Relaxed structures: LaBrI2

In a sheet of LaBrI2, one Br atom in 8 was replaced by S or Se. All runs used one cell of 32 atoms, in which the atoms and the in-plane lattice relaxed.

A sheet of LaBrI2, relaxed in HSE06:
32
Lattice="-8.738 9.9945 0 -8.738 -9.9945 0 0 0 17.3939" pbc="T T F"
Br -10.922 -2.499 6.604
Br -6.553 -2.499 6.604
Br -2.184 -2.499 6.604
Br -6.553 7.496 6.604
I -8.738 -9.363 7.156
I -8.738 -5.629 7.156
I -13.107 0.631 7.156
I -8.738 0.631 7.156
I -4.369 0.631 7.156
I -13.107 4.366 7.156
I -8.738 4.366 7.156
I -4.369 4.366 7.156
La -13.107 -2.499 8.585
La -8.738 -2.499 8.585
La -4.369 -2.499 8.585
La -8.738 7.496 8.585
La -6.553 -7.496 8.809
La -10.922 2.499 8.809
La -6.553 2.499 8.809
La -2.184 2.499 8.809
I -10.922 -4.366 10.238
I -6.553 -4.366 10.238
I -15.291 -0.631 10.238
I -10.922 -0.631 10.238
I -6.553 -0.631 10.238
I -2.184 -0.631 10.238
I -10.922 5.629 10.238
I -6.553 5.629 10.238
Br -8.738 -7.496 10.79
Br -13.107 2.499 10.79
Br -8.738 2.499 10.79
Br -4.369 2.499 10.79

A sheet of LaBrI2, relaxed in PBEsol:
32
Lattice="-8.6058 9.8085 0 -8.6058 -9.8085 0 0 0 17.3939" pbc="T T F"
Br -10.757 -2.452 6.605
Br -6.454 -2.452 6.605
Br -2.151 -2.452 6.605
Br -6.454 7.356 6.605
I -8.606 -9.202 7.168
I -8.606 -5.51 7.168
I -12.909 0.606 7.168
I -8.606 0.606 7.168
I -4.303 0.606 7.168
I -12.909 4.298 7.168
I -8.606 4.298 7.168
I -4.303 4.298 7.168
La -12.909 -2.452 8.584
La -8.606 -2.452 8.584
La -4.303 -2.452 8.584
La -8.606 7.356 8.584
La -6.454 -7.356 8.81
La -10.757 2.452 8.81
La -6.454 2.452 8.81
La -2.151 2.452 8.81
I -10.757 -4.298 10.225
I -6.454 -4.298 10.225
I -15.06 -0.606 10.225
I -10.757 -0.606 10.225
I -6.454 -0.606 10.225
I -2.151 -0.606 10.225
I -10.757 5.51 10.225
I -6.454 5.51 10.225
Br -8.606 -7.356 10.789
Br -12.909 2.452 10.789
Br -8.606 2.452 10.789
Br -4.303 2.452 10.789

A sheet of LaBrI2, relaxed in r2SCAN:
32
Lattice="-8.7521 10.0429 0 -8.7521 -10.0429 0 0 0 17.3939" pbc="T T F"
Br -10.94 -2.511 6.608
Br -6.564 -2.511 6.608
Br -2.188 -2.511 6.608
Br -6.564 7.532 6.608
I -8.752 -9.415 7.14
I -8.752 -5.65 7.14
I -13.128 0.628 7.14
I -8.752 0.628 7.14
I -4.376 0.628 7.14
I -13.128 4.393 7.14
I -8.752 4.393 7.14
I -4.376 4.393 7.14
La -13.128 -2.511 8.596
La -8.752 -2.511 8.596
La -4.376 -2.511 8.596
La -8.752 7.532 8.596
La -6.564 -7.532 8.798
La -10.94 2.511 8.798
La -6.564 2.511 8.798
La -2.188 2.511 8.798
I -10.94 -4.393 10.253
I -6.564 -4.393 10.253
I -15.316 -0.628 10.253
I -10.94 -0.628 10.253
I -6.564 -0.628 10.253
I -2.188 -0.628 10.253
I -10.94 5.65 10.253
I -6.564 5.65 10.253
Br -8.752 -7.532 10.785
Br -13.128 2.511 10.785
Br -8.752 2.511 10.785
Br -4.376 2.511 10.785

S substituting for Br in a sheet of LaBrI2, 1 in 8, spin-polarized, relaxed in HSE06:
32
Lattice="-8.7413 9.9423 0 -8.7413 -9.9423 0 0 0 17.3939" pbc="T T F"
Br -15.281 -2.475 6.621
Br -10.943 -2.496 6.621
Br -6.539 -2.496 6.621
Br -2.202 -2.475 6.621
I -8.741 -9.329 7.082
I -8.741 -5.585 7.082
I -13.088 0.61 7.161
I -8.741 0.619 7.178
I -4.395 0.61 7.161
I -13.088 4.361 7.161
I -8.741 4.352 7.178
I -4.395 4.361 7.161
La -13.112 -2.486 8.609
La -8.741 -2.504 8.578
La -4.371 -2.486 8.609
La -8.741 7.476 8.578
La -10.908 -7.457 8.766
La -6.575 -7.457 8.766
La -10.932 2.486 8.832
La -6.551 2.486 8.832
I -10.862 -4.399 10.262
I -6.621 -4.399 10.262
I -10.928 -0.657 10.27
I -6.555 -0.657 10.27
I -15.362 -0.572 10.262
I -2.121 -0.572 10.262
I -10.928 5.628 10.27
I -6.555 5.628 10.27
S -8.741 -7.457 10.59
Br -13.118 2.486 10.779
Br -8.741 2.486 10.809
Br -4.364 2.486 10.779

S substituting for Br in a sheet of LaBrI2, 1 in 8, spin-polarized, relaxed in PBEsol:
32
Lattice="-8.6012 9.7462 0 -8.6012 -9.7462 0 0 0 17.3939" pbc="T T F"
Br -15.034 -2.425 6.62
Br -10.77 -2.448 6.62
Br -6.433 -2.448 6.62
Br -2.168 -2.425 6.62
I -8.601 -9.159 7.071
I -8.601 -5.46 7.071
I -12.875 0.582 7.177
I -8.601 0.597 7.193
I -4.327 0.582 7.177
I -12.875 4.291 7.177
I -8.601 4.276 7.193
I -4.327 4.291 7.177
La -8.601 -2.455 8.573
La -12.902 -2.437 8.613
La -4.301 -2.437 8.613
La -8.601 7.329 8.573
La -10.714 -7.31 8.77
La -6.488 -7.31 8.77
La -10.762 2.437 8.838
La -6.44 2.437 8.838
I -10.673 -4.317 10.259
I -6.529 -4.317 10.259
I -15.131 -0.556 10.259
I -10.751 -0.634 10.265
I -6.452 -0.634 10.265
I -2.072 -0.556 10.259
I -10.751 5.508 10.265
I -6.452 5.508 10.265
S -8.601 -7.31 10.527
Br -12.914 2.437 10.782
Br -8.601 2.437 10.812
Br -4.288 2.437 10.782

S substituting for Br in a sheet of LaBrI2, 1 in 8, spin-polarized, relaxed in r2SCAN:
32
Lattice="-8.7541 9.9896 0 -8.7541 -9.9896 0 0 0 17.3939" pbc="T T F"
Br -15.306 -2.486 6.624
Br -10.957 -2.509 6.624
Br -6.552 -2.509 6.624
Br -2.202 -2.486 6.624
I -8.754 -9.378 7.064
I -8.754 -5.607 7.064
I -13.105 0.606 7.146
I -4.403 0.606 7.146
I -13.105 4.389 7.146
I -4.403 4.389 7.146
I -8.754 0.615 7.166
I -8.754 4.38 7.166
La -13.131 -2.497 8.616
La -8.754 -2.52 8.59
La -4.377 -2.497 8.616
La -8.754 7.514 8.59
La -10.918 -7.492 8.762
La -6.59 -7.492 8.762
La -10.949 2.497 8.82
La -6.559 2.497 8.82
I -10.877 -4.427 10.279
I -6.631 -4.427 10.279
I -10.945 -0.66 10.286
I -6.563 -0.66 10.286
I -15.386 -0.568 10.279
I -2.123 -0.568 10.279
I -10.945 5.654 10.286
I -6.563 5.654 10.286
S -8.754 -7.492 10.572
Br -13.133 2.497 10.775
Br -8.754 2.497 10.803
Br -4.375 2.497 10.775

Se substituting for Br in a sheet of LaBrI2, 1 in 8, spin-polarized, relaxed in HSE06:
32
Lattice="-8.7494 9.9504 0 -8.7494 -9.9504 0 0 0 17.3939" pbc="T T F"
Br -15.299 -2.474 6.615
Br -10.949 -2.501 6.615
Br -6.55 -2.501 6.615
Br -2.2 -2.474 6.615
I -8.749 -9.33 7.104
I -8.749 -5.595 7.104
I -13.098 0.611 7.152
I -8.749 0.619 7.167
I -4.401 0.611 7.152
I -13.098 4.364 7.152
I -8.749 4.356 7.167
I -4.401 4.364 7.152
La -13.124 -2.488 8.599
La -8.749 -2.505 8.575
La -4.375 -2.488 8.599
La -8.749 7.481 8.575
La -10.932 -7.463 8.769
La -6.567 -7.463 8.769
La -10.938 2.488 8.82
La -6.561 2.488 8.82
I -10.886 -4.396 10.254
I -6.612 -4.396 10.254
I -10.936 -0.655 10.257
I -6.563 -0.655 10.257
I -15.362 -0.58 10.254
I -2.137 -0.58 10.254
I -10.936 5.63 10.257
I -6.563 5.63 10.257
Se -8.749 -7.463 10.779
Br -13.119 2.488 10.774
Br -8.749 2.488 10.798
Br -4.38 2.488 10.774

Se substituting for Br in a sheet of LaBrI2, 1 in 8, spin-polarized, relaxed in PBEsol:
32
Lattice="-8.6105 9.7552 0 -8.6105 -9.7552 0 0 0 17.3939" pbc="T T F"
Br -10.78 -2.453 6.619
Br -6.441 -2.453 6.619
Br -15.051 -2.425 6.619
Br -2.17 -2.425 6.619
I -8.61 -9.163 7.092
I -8.61 -5.47 7.092
I -12.885 0.583 7.168
I -8.61 0.596 7.185
I -4.336 0.583 7.168
I -12.885 4.295 7.168
I -8.61 4.282 7.185
I -4.336 4.295 7.168
La -8.61 -2.457 8.572
La -12.916 -2.439 8.608
La -4.305 -2.439 8.608
La -8.61 7.334 8.572
La -10.749 -7.316 8.755
La -6.472 -7.316 8.755
La -10.768 2.439 8.827
La -6.453 2.439 8.827
I -10.694 -4.325 10.25
I -6.527 -4.325 10.25
I -15.138 -0.553 10.25
I -2.083 -0.553 10.25
I -10.762 -0.633 10.255
I -6.459 -0.633 10.255
I -10.762 5.511 10.255
I -6.459 5.511 10.255
Se -8.61 -7.316 10.716
Br -12.92 2.439 10.771
Br -8.61 2.439 10.804
Br -4.301 2.439 10.771

Se substituting for Br in a sheet of LaBrI2, 1 in 8, spin-polarized, relaxed in r2SCAN:
32
Lattice="-8.7614 10.0011 0 -8.7614 -10.0011 0 0 0 17.3939" pbc="T T F"
Br -15.32 -2.488 6.619
Br -10.964 -2.513 6.619
Br -6.559 -2.513 6.619
Br -2.202 -2.488 6.619
I -8.761 -9.385 7.084
I -8.761 -5.616 7.084
I -13.117 0.608 7.139
I -4.406 0.608 7.139
I -13.117 4.392 7.139
I -4.406 4.392 7.139
I -8.761 0.617 7.154
I -8.761 4.384 7.154
La -13.142 -2.5 8.609
La -8.761 -2.518 8.587
La -4.381 -2.5 8.609
La -8.761 7.519 8.587
La -10.945 -7.501 8.756
La -6.578 -7.501 8.756
La -10.954 2.5 8.809
La -6.569 2.5 8.809
I -10.898 -4.424 10.272
I -6.625 -4.424 10.272
I -10.953 -0.655 10.274
I -6.57 -0.655 10.274
I -15.387 -0.577 10.272
I -2.136 -0.577 10.272
I -10.953 5.655 10.274
I -6.57 5.655 10.274
Se -8.761 -7.501 10.755
Br -13.135 2.5 10.769
Br -8.761 2.5 10.794
Br -4.388 2.5 10.769
